Monoclinic Sc4AsS4 from first principles

This crystal was derived from Sc4AsTe4 (C2/m; itself a constructed crystal) by replacing Te by S.

Our DFT code relaxed the cell in r2SCAN, with our DFT code's soft PAW datasets, plane waves to 500 eV, Gaussian smearing of 0.1 eV. A copy was also relaxed with PBEsol (our DFT code) and the machine-learned potential PET-OMAD-S.

Computing times, on virtual CPUs of a shared AMD EPYC server
Method | k-points | One run
r2SCAN (our DFT code) | 8×8×8 | 1.9 min on 1 CPU
PBEsol (our DFT code) | 8×8×8 | 87 s on 1 CPU
TPSS (VASP) | 8×8×8 | not given
HSE06 (our DFT code) | 8×8×8 | 49 s on 12 CPUs
HSEsol (our DFT code) | 8×8×8 | 54 s on 12 CPUs
PET-OMAD-S | n/a | under 1 s on 1 CPU
One run is the wall time to compute the 9-atom cell from scratch, at fixed geometry with those k-points, plus any analysis of its bands, orbitals and charges, which differs between methods.

The formation energy's elemental references include the S8 molecule. The density of states is a broadened average over interpolated bands, and can be 20% or more from the value at the Fermi level itself.

The crystal is monoclinic (C2/m). Its primitive cell in POSCAR format:
Sc4AsS4
1.0
0 -3.7273 0
-6.2186 1.8637 0.0035
-1.6055 1.8637 -7.9286
Sc As S
4 1 4
Direct
0.7932 0.8947 0.6916
0.2068 0.1053 0.3084
0.5966 0.3027 0.8905
0.4034 0.6973 0.1095
0 0 0
0.7977 0.3995 0.1958
0.2023 0.6005 0.8042
0.6069 0.8188 0.395
0.3931 0.1812 0.605

At 0 K, PBEsol finds no imaginary vibration at the zone centre.

Formation energy (eV/atom): r2SCAN gives −2.112, PBEsol gives −1.902, PET-OMAD-S gives −1.900
Volume per atom (Å³): r2SCAN gives 20.42, PBEsol gives 19.64, PET-OMAD-S gives 19.74
Bulk modulus (GPa): r2SCAN gives 74, PBEsol gives 74, PET-OMAD-S gives 68
Density of states at E_F (states/eV per atom): r2SCAN gives 0.26, PBEsol gives 0.25
Shear modulus (GPa): r2SCAN gives 51, PBEsol gives 50, PET-OMAD-S gives 45
Debye temperature from elasticity (K): r2SCAN gives 465, PBEsol gives 456, PET-OMAD-S gives 434

It has no band gap in r2SCAN, and the states at the Fermi level are mainly Sc d. It has none in HSE06 or HSEsol either.